Relaxed point defects in Zn4B6O13 (I-43m)

Each is one defect in a periodic cell, named by the atoms that it adds and removes. Nearby atoms may have rearranged, and its site needn't be the most stable one. Unless it was free, the lattice is the bulk crystal's, which may come from another functional.

O in place of one B atom (B23O53Zn16, charge -3), loosely relaxed in r2SCAN:
92
Lattice="-7.4626 -7.4626 0 -7.4626 0 -7.4626 0 -7.4626 -7.4626" pbc="T T T"
Zn -13.574 -13.483 -14.083
Zn -8.52 -8.592 -13.868
O -11.57 -10.823 -13.346
Zn -10.232 -12.244 -12.478
Zn -12.485 -10.037 -11.95
O -8.523 -8.489 -11.925
O -6.449 -6.389 -11.872
B -7.519 -9.319 -11.255
B -9.343 -7.483 -11.242
B -5.677 -7.454 -11.234
B -7.502 -5.606 -11.22
O -11.16 -11.318 -10.965
O -6.505 -8.485 -10.603
O -8.501 -6.485 -10.555
O -8.201 -10.17 -10.297
O -10.202 -8.167 -10.264
O -4.834 -6.863 -10.152
O -6.826 -4.758 -10.18
Zn -12.366 -12.414 -10.031
Zn -10.088 -10.096 -10.013
B -7.488 -11.151 -9.442
B -11.191 -7.496 -9.394
B -3.753 -7.457 -9.355
B -7.451 -3.712 -9.367
O -6.367 -10.565 -8.896
Zn -8.573 -13.688 -8.592
Zn -6.29 -8.757 -8.565
Zn -13.789 -8.557 -8.642
O -3.113 -6.387 -8.557
Zn -8.538 -6.333 -8.607
O -8.471 -4.366 -8.584
O -8.542 -11.742 -8.521
O -11.846 -8.54 -8.53
O -4.334 -8.491 -8.526
O -10.433 -6.64 -8.513
O -6.412 -3.086 -8.525
O -10.196 -10.14 -8.08
O -4.805 -4.779 -8.086
B -3.67 -9.288 -7.481
O -7.424 -7.514 -7.478
B -11.103 -5.748 -7.54
B -3.744 -5.6 -7.485
B -9.304 -3.793 -7.51
B -5.62 -3.734 -7.467
B -9.36 -11.166 -7.447
B -11.223 -9.328 -7.45
O -9.942 -4.981 -6.959
O -4.74 -10.017 -6.926
O -2.713 -4.793 -6.846
O -4.811 -2.696 -6.818
O -3 -8.416 -6.499
O -8.502 -3.115 -6.472
O -6.73 -11.813 -6.406
O -10.574 -8.566 -6.37
O -11.73 -6.502 -6.399
O -4.371 -6.426 -6.448
O -6.446 -4.391 -6.44
O -8.692 -10.529 -6.328
Zn -8.597 -8.601 -6.326
Zn -6.321 -6.36 -6.343
B -7.586 -11.228 -5.576
B -11.195 -7.502 -5.558
B -3.706 -7.469 -5.633
B -7.505 -3.764 -5.62
Zn -2.698 -4.856 -4.858
Zn -4.913 -2.591 -4.856
O -6.918 -10.118 -4.768
O -4.763 -8.082 -4.811
O -2.697 -6.807 -4.795
O -8.161 -4.809 -4.832
O -6.857 -2.707 -4.816
O -4.798 -0.656 -4.753
O -10.177 -6.821 -4.748
O -0.789 -4.718 -4.624
O -8.536 -8.475 -4.363
O -6.459 -6.442 -4.406
B -5.56 -7.41 -3.751
B -7.521 -5.62 -3.777
B -7.5 -9.297 -3.748
B -9.362 -7.443 -3.728
O -3.787 -3.691 -3.706
O -6.389 -8.51 -3.137
O -8.536 -6.44 -3.094
O -6.926 -4.825 -2.758
O -4.755 -6.81 -2.717
O -0.634 -2.622 -2.66
O -2.714 -0.638 -2.699
Zn -2.601 -2.596 -2.595
Zn -5.037 -4.47 -2.29
O -4.7 -5.085 -0.614
O -2.66 -2.722 -0.645
O -7.432 -7.431 -0.071

O in place of one B atom (B23O53Zn16, charge +2, atomic moments summing to 0.9 μB), loosely relaxed in r2SCAN:
92
Lattice="-7.4626 -7.4626 0 -7.4626 0 -7.4626 0 -7.4626 -7.4626" pbc="T T T"
Zn -13.763 -13.993 -13.761
Zn -8.577 -8.606 -13.784
Zn -10.036 -12.321 -12.289
Zn -12.391 -10.044 -12.129
O -8.516 -8.494 -11.843
O -6.437 -6.426 -11.818
O -11.198 -11.205 -11.165
B -7.472 -9.315 -11.229
B -9.338 -7.46 -11.196
B -5.61 -7.464 -11.195
B -7.467 -5.609 -11.164
O -6.442 -8.499 -10.574
O -8.517 -6.423 -10.551
O -8.164 -10.165 -10.223
O -6.82 -4.782 -10.153
O -10.16 -8.08 -10.146
O -4.802 -6.859 -10.122
Zn -12.328 -12.357 -10.033
Zn -10.118 -10.026 -10.026
B -7.556 -11.216 -9.393
B -11.204 -7.452 -9.328
B -3.72 -7.471 -9.339
B -7.443 -3.733 -9.33
O -6.618 -10.308 -8.751
Zn -8.599 -13.79 -8.599
Zn -13.786 -8.624 -8.612
Zn -6.306 -8.39 -8.632
Zn -8.591 -6.316 -8.606
O -8.523 -11.829 -8.514
O -11.829 -8.481 -8.5
O -4.349 -8.546 -8.492
O -10.564 -6.377 -8.519
O -3.097 -6.441 -8.507
O -8.48 -4.37 -8.503
O -6.397 -3.106 -8.518
O -10.146 -10.135 -8.088
O -4.767 -4.785 -8.089
B -9.341 -11.192 -7.464
B -11.19 -9.312 -7.459
B -3.584 -9.272 -7.531
B -3.728 -5.609 -7.467
B -9.268 -3.732 -7.462
B -5.581 -3.729 -7.464
O -7.47 -0.035 -7.486
O -5.39 -11.179 -7.438
O -7.473 -7.421 -7.443
B -11.07 -5.633 -7.401
O -10.101 -4.771 -6.804
O -2.684 -4.784 -6.837
O -4.767 -2.674 -6.838
O -4.632 -10.271 -6.733
O -8.518 -10.555 -6.416
O -10.559 -8.481 -6.418
O -3.095 -8.546 -6.409
O -11.81 -6.378 -6.423
O -4.365 -6.441 -6.427
O -6.396 -4.354 -6.41
O -8.479 -3.09 -6.426
Zn -8.6 -8.592 -6.329
Zn -6.324 -6.297 -6.316
O -6.599 -12.067 -6.182
B -11.182 -7.451 -5.585
B -3.74 -7.469 -5.6
B -7.442 -3.728 -5.598
B -7.551 -11.164 -5.54
Zn -2.653 -4.895 -4.898
Zn -4.865 -2.572 -4.893
O -6.853 -10.137 -4.79
O -4.781 -8.109 -4.781
O -10.163 -6.814 -4.76
O -2.699 -6.839 -4.782
O -8.086 -4.772 -4.777
O -6.821 -2.674 -4.78
O -4.798 -0.608 -4.8
O -0.689 -4.765 -4.722
O -8.516 -8.503 -4.364
O -6.411 -6.412 -4.36
O -3.738 -3.724 -3.757
B -7.478 -9.311 -3.725
B -9.335 -7.462 -3.73
B -5.605 -7.461 -3.734
B -7.476 -5.611 -3.74
O -6.409 -8.513 -3.106
O -8.514 -6.422 -3.1
Zn -4.929 -4.877 -2.77
O -4.783 -6.816 -2.688
O -6.854 -4.784 -2.677
O -0.625 -2.689 -2.689
O -2.7 -0.648 -2.696
Zn -2.575 -2.604 -2.641
O -4.633 -4.696 -0.711
O -2.641 -2.69 -0.661

O in place of one B atom (B23O53Zn16, charge -2, atomic moments summing to 0.9 μB), loosely relaxed in r2SCAN:
92
Lattice="-7.4626 -7.4626 0 -7.4626 0 -7.4626 0 -7.4626 -7.4626" pbc="T T T"
Zn -13.618 -13.542 -14.041
Zn -8.513 -8.578 -13.845
O -11.912 -10.861 -13.548
Zn -10.129 -12.343 -12.4
Zn -12.478 -10.025 -11.891
O -8.53 -8.5 -11.91
O -6.451 -6.385 -11.882
B -7.507 -9.319 -11.253
B -9.342 -7.485 -11.234
B -5.665 -7.444 -11.246
B -7.507 -5.608 -11.216
O -11.169 -11.268 -11.082
O -6.494 -8.471 -10.611
O -8.502 -6.486 -10.556
O -8.172 -10.174 -10.283
O -10.195 -8.16 -10.243
O -4.801 -6.831 -10.193
O -6.839 -4.768 -10.161
Zn -12.363 -12.381 -10.047
Zn -10.054 -10.095 -10.023
B -7.444 -11.147 -9.417
B -11.186 -7.494 -9.374
B -3.739 -7.435 -9.379
B -7.47 -3.718 -9.348
O -6.327 -10.544 -8.87
Zn -8.56 -13.687 -8.597
Zn -6.319 -8.712 -8.612
Zn -13.786 -8.573 -8.627
O -3.098 -6.374 -8.573
Zn -8.544 -6.332 -8.612
O -8.512 -4.359 -8.563
O -8.507 -11.745 -8.514
O -11.84 -8.542 -8.528
O -4.337 -8.452 -8.543
O -10.442 -6.619 -8.49
O -6.423 -3.093 -8.519
O -10.188 -10.152 -8.091
O -4.796 -4.778 -8.102
B -9.342 -11.171 -7.45
B -11.218 -9.341 -7.453
B -3.675 -9.242 -7.527
O -7.427 -7.496 -7.478
B -11.122 -5.739 -7.509
B -3.733 -5.595 -7.496
B -9.338 -3.786 -7.485
B -5.616 -3.737 -7.47
O -4.857 -9.851 -6.891
O -10 -4.935 -6.891
O -2.698 -4.796 -6.85
O -4.806 -2.704 -6.819
O -3.014 -8.443 -6.495
O -4.361 -6.433 -6.456
O -8.53 -3.104 -6.459
O -6.702 -11.829 -6.395
O -10.571 -8.568 -6.382
O -11.743 -6.494 -6.38
O -6.451 -4.389 -6.45
O -8.662 -10.535 -6.336
Zn -8.596 -8.6 -6.335
Zn -6.316 -6.354 -6.346
B -7.571 -11.229 -5.564
B -11.194 -7.516 -5.564
B -3.703 -7.466 -5.63
B -7.5 -3.754 -5.627
Zn -2.691 -4.86 -4.867
Zn -4.91 -2.6 -4.853
O -4.748 -8.102 -4.801
O -10.158 -6.855 -4.752
O -2.69 -6.815 -4.801
O -8.131 -4.808 -4.825
O -6.859 -2.694 -4.83
O -4.797 -0.662 -4.761
O -6.903 -10.14 -4.749
O -0.783 -4.714 -4.626
O -8.514 -8.488 -4.366
O -6.436 -6.449 -4.403
B -7.492 -5.624 -3.769
B -7.495 -9.309 -3.734
B -9.336 -7.464 -3.725
B -5.553 -7.419 -3.743
O -3.784 -3.712 -3.716
O -6.377 -8.52 -3.129
O -8.519 -6.439 -3.099
O -4.748 -6.801 -2.71
O -6.9 -4.825 -2.748
O -2.694 -0.643 -2.695
Zn -2.612 -2.612 -2.607
O -0.645 -2.629 -2.649
Zn -4.998 -4.588 -2.338
O -4.706 -5.06 -0.597
O -2.748 -2.747 -0.638
O -7.432 -7.434 -0.064

Zn in place of one O atom (B24O51Zn17, charge +4), loosely relaxed in r2SCAN:
92
Lattice="-7.4626 -7.4626 0 -7.4626 0 -7.4626 0 -7.4626 -7.4626" pbc="T T T"
Zn -13.706 -13.689 -14.722
Zn -8.59 -8.584 -13.787
Zn -12.4 -12.398 -12.64
Zn -9.851 -12.384 -12.309
Zn -12.384 -9.848 -12.301
O -8.495 -8.485 -11.819
O -11.378 -11.379 -11.34
B -7.483 -9.342 -11.204
B -9.353 -7.474 -11.203
B -5.379 -7.807 -11.022
B -7.819 -5.369 -11.019
O -6.447 -8.483 -10.517
O -8.496 -6.438 -10.515
O -8.098 -10.169 -10.16
O -10.179 -8.092 -10.16
O -4.787 -6.867 -10.196
O -6.878 -4.776 -10.194
Zn -10.021 -10.016 -10.01
Zn -12.379 -12.37 -9.909
B -7.475 -11.203 -9.314
B -11.212 -7.466 -9.316
B -3.706 -7.476 -9.276
B -7.487 -3.696 -9.277
Zn -8.687 -13.786 -8.659
Zn -13.788 -8.676 -8.661
O -8.504 -11.834 -8.486
O -6.443 -10.541 -8.465
Zn -6.353 -8.577 -8.501
O -11.837 -8.5 -8.492
O -4.38 -8.505 -8.486
O -10.551 -6.433 -8.467
O -3.141 -6.399 -8.512
Zn -8.592 -6.336 -8.5
O -8.515 -4.369 -8.484
O -6.408 -3.134 -8.514
O -10.155 -10.146 -8.088
O -4.795 -4.783 -8.057
B -9.339 -11.202 -7.459
B -5.594 -11.13 -7.485
B -11.21 -9.33 -7.457
B -11.142 -5.584 -7.488
B -3.717 -9.314 -7.44
O -7.465 -7.452 -7.397
B -3.741 -5.594 -7.441
B -9.326 -3.704 -7.442
B -5.604 -3.729 -7.44
O -4.769 -10.176 -6.797
O -10.187 -4.758 -6.802
O -2.692 -4.774 -6.837
O -4.782 -2.682 -6.834
O -6.401 -11.871 -6.354
O -8.507 -10.577 -6.406
O -10.583 -8.497 -6.406
O -3.1 -8.497 -6.4
O -11.882 -6.394 -6.359
O -4.353 -6.394 -6.392
O -6.404 -4.344 -6.393
O -8.51 -3.09 -6.399
Zn -8.614 -8.61 -6.313
Zn -6.318 -6.308 -6.281
B -7.525 -11.184 -5.562
B -11.196 -7.516 -5.564
B -3.711 -7.429 -5.59
B -7.438 -3.698 -5.592
Zn -2.724 -4.868 -4.921
Zn -4.876 -2.714 -4.919
O -2.658 -6.809 -4.772
O -0.666 -4.84 -4.777
O -6.815 -2.649 -4.771
O -4.846 -0.662 -4.776
O -6.853 -10.201 -4.743
O -4.748 -8.017 -4.739
O -10.208 -6.85 -4.746
O -8.017 -4.738 -4.74
O -8.523 -8.513 -4.355
O -6.399 -6.389 -4.325
B -7.484 -9.321 -3.716
B -9.329 -7.475 -3.714
B -5.6 -7.426 -3.701
B -7.435 -5.591 -3.699
O -3.723 -3.716 -3.717
O -6.407 -8.52 -3.13
O -8.528 -6.399 -3.126
O -0.639 -2.677 -2.655
O -2.688 -0.629 -2.655
O -4.803 -6.811 -2.624
Zn -4.868 -4.862 -2.65
O -6.819 -4.792 -2.624
Zn -2.6 -2.59 -2.569
O -4.841 -4.829 -0.617
O -2.702 -2.688 -0.612
O -7.522 -7.517 -0.147

Zn in place of one O atom (B24O51Zn17, charge -2), loosely relaxed in r2SCAN:
92
Lattice="-7.4626 -7.4626 0 -7.4626 0 -7.4626 0 -7.4626 -7.4626" pbc="T T T"
Zn -13.876 -13.947 -13.942
Zn -8.487 -7.921 -13.775
Zn -10.056 -12.338 -12.341
Zn -12.318 -10.061 -12.341
O -8.516 -8.513 -11.855
O -6.384 -6.396 -11.832
O -11.186 -11.197 -11.194
B -7.475 -9.33 -11.219
B -9.32 -7.477 -11.196
B -5.6 -7.455 -11.22
B -7.438 -5.606 -11.216
O -6.431 -8.504 -10.576
O -8.491 -6.428 -10.572
O -4.784 -6.843 -10.166
O -6.817 -4.791 -10.157
Zn -12.321 -12.341 -10.06
Zn -10.059 -10.06 -10.062
O -8.101 -10.145 -10.148
O -10.104 -8.1 -10.142
B -7.475 -11.216 -9.332
B -11.173 -7.49 -9.333
B -3.74 -7.431 -9.323
B -7.423 -3.743 -9.324
O -11.751 -8.574 -8.573
Zn -6.316 -8.613 -8.614
Zn -8.601 -6.322 -8.607
O -3.151 -6.346 -8.578
O -6.383 -3.117 -8.558
O -8.518 -11.848 -8.515
O -6.43 -10.574 -8.504
O -4.359 -8.485 -8.485
O -10.553 -6.435 -8.496
O -8.485 -4.365 -8.501
Zn -13.705 -8.288 -8.23
O -10.103 -10.14 -8.101
O -4.817 -4.789 -8.105
Zn -8.533 -13.762 -7.938
B -9.321 -11.192 -7.477
B -5.599 -11.22 -7.457
B -11.171 -9.333 -7.49
O -7.446 -7.458 -7.457
B -3.762 -5.599 -7.502
B -5.618 -3.717 -7.501
B -3.736 -9.321 -7.43
B -11.184 -5.596 -7.446
B -9.293 -3.715 -7.435
O -4.744 -2.705 -6.857
O -4.78 -10.166 -6.842
O -10.129 -4.76 -6.841
O -2.738 -4.737 -6.85
O -6.387 -11.834 -6.401
O -8.491 -10.572 -6.427
O -3.142 -8.574 -6.351
O -10.554 -8.496 -6.434
O -11.764 -6.355 -6.357
O -4.36 -6.435 -6.434
O -6.431 -4.339 -6.426
O -8.523 -3.075 -6.41
Zn -8.601 -8.606 -6.321
Zn -6.319 -6.291 -6.287
B -7.438 -11.217 -5.606
B -3.756 -7.503 -5.6
B -11.185 -7.444 -5.597
B -7.499 -3.702 -5.614
Zn -2.569 -4.919 -4.92
Zn -4.897 -2.589 -4.927
O -6.814 -10.158 -4.792
O -4.813 -8.105 -4.788
O -10.129 -6.838 -4.763
O -8.109 -4.782 -4.783
O -0.634 -4.753 -4.753
O -6.83 -2.7 -4.763
O -4.748 -0.646 -4.767
O -2.735 -6.847 -4.739
O -8.484 -8.501 -4.364
O -6.432 -6.429 -4.336
O -3.777 -3.794 -3.794
B -7.421 -9.324 -3.744
B -5.616 -7.503 -3.714
B -9.296 -7.435 -3.718
B -7.5 -5.614 -3.702
O -6.383 -8.56 -3.116
O -8.526 -6.408 -3.077
O -4.747 -6.858 -2.701
O -6.831 -4.763 -2.699
Zn -2.674 -2.688 -2.687
O -0.66 -2.715 -2.716
O -2.694 -0.671 -2.689
Zn -4.898 -4.928 -2.591
Zn -1.09 -1.16 -1.175
O -2.69 -2.684 -0.672
O -4.748 -4.768 -0.647

Zn in place of one O atom (B24O51Zn17, charge +1, atomic moments summing to 0.6 μB), loosely relaxed in r2SCAN:
92
Lattice="-7.4626 -7.4626 0 -7.4626 0 -7.4626 0 -7.4626 -7.4626" pbc="T T T"
Zn -13.837 -13.799 -13.793
Zn -8.496 -8.491 -13.735
Zn -10.059 -12.324 -12.326
Zn -12.323 -10.061 -12.325
O -8.501 -8.499 -11.811
O -6.393 -6.396 -11.805
O -11.188 -11.19 -11.19
B -7.456 -9.322 -11.179
B -9.324 -7.456 -11.176
B -5.588 -7.457 -11.191
B -7.456 -5.593 -11.19
O -6.407 -8.5 -10.555
O -8.501 -6.41 -10.551
O -4.745 -6.822 -10.152
O -6.824 -4.756 -10.151
Zn -12.323 -12.325 -10.061
Zn -10.054 -10.056 -10.056
O -8.089 -10.135 -10.134
O -10.138 -8.089 -10.13
B -7.456 -11.179 -9.322
B -11.184 -7.452 -9.322
B -3.745 -7.441 -9.308
B -7.445 -3.757 -9.312
Zn -6.331 -8.598 -8.598
Zn -8.596 -6.341 -8.593
Zn -8.5 -13.737 -8.496
O -8.499 -11.813 -8.498
O -6.408 -10.555 -8.499
Zn -13.739 -8.548 -8.549
O -11.82 -8.495 -8.495
O -4.359 -8.488 -8.488
O -10.556 -6.41 -8.496
O -3.065 -6.419 -8.508
O -8.493 -4.368 -8.489
O -6.413 -3.09 -8.517
O -10.138 -10.131 -8.09
O -4.772 -4.778 -8.101
B -9.324 -11.176 -7.456
B -5.587 -11.192 -7.457
B -11.183 -9.322 -7.452
O -7.445 -7.454 -7.455
B -11.201 -5.59 -7.456
B -3.721 -5.594 -7.467
B -5.59 -3.73 -7.466
B -3.744 -9.308 -7.441
B -9.309 -3.748 -7.441
O -4.744 -10.152 -6.822
O -2.682 -4.767 -6.841
O -10.156 -4.749 -6.824
O -4.77 -2.685 -6.839
O -6.394 -11.807 -6.397
O -8.5 -10.552 -6.411
O -10.556 -8.496 -6.41
O -3.064 -8.507 -6.419
O -11.825 -6.397 -6.397
O -4.346 -6.421 -6.422
O -6.421 -4.351 -6.42
O -8.509 -3.069 -6.419
Zn -8.596 -8.593 -6.342
Zn -6.311 -6.312 -6.312
B -7.456 -11.191 -5.594
B -11.201 -7.455 -5.591
B -3.721 -7.466 -5.594
B -7.468 -3.721 -5.594
Zn -2.578 -4.906 -4.907
Zn -4.903 -2.586 -4.904
O -6.823 -10.152 -4.757
O -4.772 -8.1 -4.779
O -10.156 -6.824 -4.751
O -2.682 -6.841 -4.766
O -8.1 -4.773 -4.774
O -0.63 -4.766 -4.766
O -6.838 -2.681 -4.768
O -4.765 -0.64 -4.761
O -8.493 -8.489 -4.369
O -6.422 -6.42 -4.351
B -7.444 -9.312 -3.759
O -3.804 -3.812 -3.813
B -5.59 -7.465 -3.731
B -9.31 -7.441 -3.75
B -7.468 -5.593 -3.723
O -6.412 -8.517 -3.092
O -8.51 -6.418 -3.073
O -4.77 -6.838 -2.685
O -6.838 -4.768 -2.681
Zn -2.732 -2.733 -2.733
O -0.681 -2.665 -2.666
O -2.658 -0.685 -2.658
Zn -4.903 -4.903 -2.587
Zn -1.249 -1.255 -1.257
O -2.656 -2.656 -0.685
O -4.765 -4.761 -0.641

Zn in place of one O atom (B24O51Zn17, charge +3, atomic moments summing to 0.7 μB), loosely relaxed in r2SCAN:
92
Lattice="-7.4626 -7.4626 0 -7.4626 0 -7.4626 0 -7.4626 -7.4626" pbc="T T T"
Zn -13.703 -13.696 -14.677
Zn -8.594 -8.59 -13.787
Zn -12.617 -12.608 -12.481
Zn -9.941 -12.326 -12.279
Zn -12.327 -9.943 -12.275
O -8.491 -8.479 -11.822
O -11.157 -11.16 -11.207
B -7.484 -9.343 -11.201
B -9.354 -7.472 -11.2
B -5.365 -7.795 -11.01
B -7.807 -5.355 -11.009
O -6.443 -8.477 -10.531
O -8.491 -6.432 -10.527
O -8.091 -10.144 -10.146
O -10.157 -8.081 -10.146
O -4.78 -6.893 -10.14
O -6.903 -4.772 -10.139
Zn -12.337 -12.332 -10.008
Zn -10.039 -10.03 -10.028
B -7.47 -11.19 -9.324
B -11.2 -7.46 -9.324
B -3.699 -7.488 -9.267
B -7.499 -3.69 -9.268
Zn -8.672 -13.775 -8.657
Zn -13.779 -8.666 -8.66
O -8.498 -11.824 -8.488
O -6.425 -10.541 -8.485
Zn -6.342 -8.583 -8.514
O -11.83 -8.489 -8.488
O -4.37 -8.519 -8.477
O -10.552 -6.414 -8.485
O -3.123 -6.417 -8.497
Zn -8.601 -6.326 -8.511
O -8.529 -4.361 -8.476
O -6.425 -3.117 -8.5
O -10.137 -10.126 -8.087
O -4.799 -4.789 -8.102
B -9.34 -11.188 -7.465
B -5.596 -11.134 -7.474
B -11.198 -9.331 -7.463
B -11.146 -5.585 -7.475
B -3.749 -5.594 -7.459
B -5.603 -3.738 -7.458
B -3.726 -9.329 -7.429
O -7.469 -7.455 -7.416
B -9.339 -3.715 -7.431
O -4.776 -10.171 -6.791
O -10.181 -4.766 -6.795
O -2.704 -4.764 -6.849
O -4.772 -2.695 -6.845
O -6.43 -11.858 -6.398
O -8.518 -10.573 -6.4
O -10.58 -8.507 -6.4
O -3.098 -8.5 -6.401
O -11.867 -6.419 -6.397
O -4.359 -6.394 -6.4
O -6.404 -4.349 -6.4
O -8.51 -3.089 -6.401
Zn -8.612 -8.608 -6.317
Zn -6.32 -6.311 -6.297
B -7.512 -11.173 -5.575
B -11.183 -7.503 -5.576
B -3.726 -7.444 -5.594
B -7.452 -3.714 -5.594
Zn -2.713 -4.871 -4.93
Zn -4.88 -2.703 -4.928
O -6.844 -10.185 -4.758
O -4.769 -8.052 -4.763
O -10.193 -6.84 -4.758
O -2.678 -6.813 -4.767
O -8.054 -4.76 -4.764
O -0.656 -4.824 -4.768
O -6.82 -2.666 -4.766
O -4.831 -0.65 -4.767
O -8.522 -8.512 -4.361
O -6.405 -6.396 -4.342
B -7.48 -9.322 -3.726
B -9.33 -7.47 -3.724
B -5.602 -7.442 -3.721
B -7.449 -5.593 -3.719
O -3.729 -3.721 -3.726
O -6.415 -8.516 -3.128
O -8.523 -6.406 -3.123
O -4.794 -6.819 -2.651
O -6.826 -4.781 -2.65
O -0.644 -2.673 -2.661
O -2.682 -0.635 -2.659
Zn -4.871 -4.868 -2.639
Zn -2.602 -2.593 -2.565
O -4.84 -4.827 -0.612
O -2.707 -2.696 -0.608
O -7.52 -7.516 -0.139

B in place of one O atom (B25O51Zn16, charge +1), loosely relaxed in r2SCAN:
92
Lattice="-7.4626 -7.4626 0 -7.4626 0 -7.4626 0 -7.4626 -7.4626" pbc="T T T"
O -7.439 -7.439 -14.877
Zn -13.728 -13.782 -13.773
Zn -8.602 -8.584 -13.79
Zn -10.054 -12.355 -12.324
Zn -12.339 -10.06 -12.33
O -8.079 -8.031 -11.698
B -7.016 -6.996 -11.657
B -5.443 -7.688 -11.268
O -11.209 -11.219 -11.208
B -7.695 -5.517 -11.166
B -7.278 -9.403 -11.129
B -9.457 -7.247 -11.11
O -6.153 -8.764 -10.491
O -8.889 -6.1 -10.464
O -4.754 -6.857 -10.262
O -8.086 -10.106 -10.191
O -10.142 -8.092 -10.19
O -6.888 -4.778 -10.173
Zn -12.39 -12.368 -10.086
Zn -10.077 -10.078 -10.092
B -3.707 -7.455 -9.36
B -7.464 -11.2 -9.332
B -11.216 -7.47 -9.323
B -7.474 -3.714 -9.321
Zn -8.6 -13.79 -8.602
O -8.524 -11.83 -8.559
Zn -13.79 -8.597 -8.607
O -3.101 -6.391 -8.557
O -6.449 -10.579 -8.473
Zn -6.278 -8.62 -8.506
O -11.828 -8.535 -8.547
O -4.337 -8.478 -8.5
O -10.592 -6.456 -8.463
Zn -8.641 -6.278 -8.501
O -8.49 -4.335 -8.455
O -6.406 -3.091 -8.529
O -10.147 -10.16 -8.155
O -4.801 -4.789 -8.125
B -9.326 -11.185 -7.506
B -11.169 -9.337 -7.505
B -3.728 -9.334 -7.471
O -7.438 -7.433 -7.48
B -3.737 -5.593 -7.504
B -9.35 -3.716 -7.453
B -5.594 -3.724 -7.492
B -5.615 -11.213 -7.438
B -11.211 -5.62 -7.432
O -2.693 -4.766 -6.87
O -4.747 -2.699 -6.857
O -4.79 -10.15 -6.834
O -10.167 -4.778 -6.824
O -8.485 -10.535 -6.49
O -10.49 -8.493 -6.515
O -4.357 -6.43 -6.455
O -6.43 -11.85 -6.361
O -3.081 -8.529 -6.403
O -11.816 -6.453 -6.35
O -6.427 -4.336 -6.43
O -8.547 -3.063 -6.381
Zn -8.552 -8.592 -6.329
Zn -6.309 -6.296 -6.324
B -7.502 -11.162 -5.596
B -11.103 -7.528 -5.612
B -3.747 -7.472 -5.619
B -7.481 -3.723 -5.609
Zn -2.678 -4.836 -4.918
Zn -4.836 -2.728 -4.923
O -6.832 -10.134 -4.784
O -4.779 -8.095 -4.789
O -10.078 -6.848 -4.81
O -2.694 -6.827 -4.822
O -8.089 -4.759 -4.777
O -0.748 -4.653 -4.769
O -6.83 -2.652 -4.819
O -4.555 -0.808 -4.759
O -8.487 -8.509 -4.374
O -6.399 -6.396 -4.371
B -7.456 -9.32 -3.731
B -9.287 -7.462 -3.739
B -5.594 -7.455 -3.74
B -7.447 -5.585 -3.737
O -3.742 -3.755 -3.699
O -6.412 -8.494 -3.101
O -8.472 -6.417 -3.095
O -4.763 -6.82 -2.698
O -6.812 -4.739 -2.709
O -0.629 -2.662 -2.671
O -2.647 -0.623 -2.682
Zn -2.587 -2.584 -2.62
Zn -4.861 -4.868 -2.549
O -4.816 -4.818 -0.589
O -2.702 -2.692 -0.643

B in place of one O atom (B25O51Zn16, charge +3), loosely relaxed in r2SCAN:
92
Lattice="-7.4626 -7.4626 0 -7.4626 0 -7.4626 0 -7.4626 -7.4626" pbc="T T T"
O -14.881 -14.889 -14.908
Zn -8.631 -8.633 -14.044
Zn -13.852 -13.854 -13.413
Zn -10.038 -12.334 -12.337
Zn -12.331 -10.043 -12.333
O -8.355 -8.36 -11.906
B -7.314 -7.32 -11.513
B -7.472 -9.487 -11.251
O -11.185 -11.192 -11.222
B -9.477 -7.471 -11.249
B -5.26 -7.666 -11.118
B -7.674 -5.25 -11.107
O -6.503 -8.285 -10.652
O -8.273 -6.503 -10.652
O -8.09 -10.113 -10.189
O -10.108 -8.086 -10.188
O -4.71 -6.803 -10.215
O -6.807 -4.703 -10.208
Zn -12.28 -12.279 -10.05
Zn -10.1 -10.097 -10.043
B -7.458 -11.213 -9.34
B -11.209 -7.456 -9.339
B -3.644 -7.453 -9.297
B -7.456 -3.639 -9.292
Zn -8.525 -13.76 -8.598
O -8.523 -11.804 -8.557
Zn -13.753 -8.526 -8.602
O -11.798 -8.523 -8.559
O -6.434 -10.574 -8.506
O -4.36 -8.494 -8.533
O -10.57 -6.431 -8.506
O -3.06 -6.407 -8.506
O -8.495 -4.364 -8.531
O -6.408 -3.06 -8.503
Zn -6.291 -8.657 -8.391
Zn -8.652 -6.296 -8.375
O -10.125 -10.127 -8.127
O -4.77 -4.769 -8.127
B -9.31 -11.167 -7.499
B -3.751 -9.35 -7.467
B -11.164 -9.311 -7.498
B -3.713 -5.582 -7.49
B -9.35 -3.749 -7.467
B -5.581 -3.712 -7.489
B -5.622 -11.242 -7.437
O -7.437 -7.449 -7.441
B -11.244 -5.622 -7.439
O -2.676 -4.746 -6.863
O -4.744 -2.676 -6.859
O -4.815 -10.149 -6.837
O -10.149 -4.814 -6.842
O -8.48 -10.521 -6.471
O -10.519 -8.479 -6.472
O -6.451 -11.866 -6.364
O -3.105 -8.511 -6.427
O -11.864 -6.451 -6.365
O -4.351 -6.397 -6.439
O -6.397 -4.351 -6.439
O -8.511 -3.104 -6.427
Zn -8.579 -8.581 -6.291
Zn -6.305 -6.306 -6.3
B -7.471 -11.116 -5.625
B -11.117 -7.472 -5.625
B -3.763 -7.461 -5.636
B -7.461 -3.763 -5.636
Zn -2.741 -4.825 -4.957
Zn -4.82 -2.741 -4.952
O -6.828 -10.124 -4.782
O -4.774 -8.085 -4.8
O -10.122 -6.831 -4.784
O -2.698 -6.801 -4.786
O -8.081 -4.778 -4.802
O -6.795 -2.703 -4.787
O -0.746 -4.653 -4.729
O -4.651 -0.749 -4.73
O -8.49 -8.488 -4.355
O -6.404 -6.404 -4.364
B -7.447 -9.293 -3.725
B -9.293 -7.445 -3.724
B -5.589 -7.449 -3.742
B -7.451 -5.592 -3.741
O -3.731 -3.739 -3.702
O -6.395 -8.493 -3.102
O -8.493 -6.396 -3.097
O -4.741 -6.817 -2.716
O -6.817 -4.744 -2.716
O -0.626 -2.646 -2.669
O -2.65 -0.624 -2.67
Zn -2.585 -2.582 -2.601
Zn -4.871 -4.871 -2.549
O -4.803 -4.801 -0.601
O -2.702 -2.7 -0.629
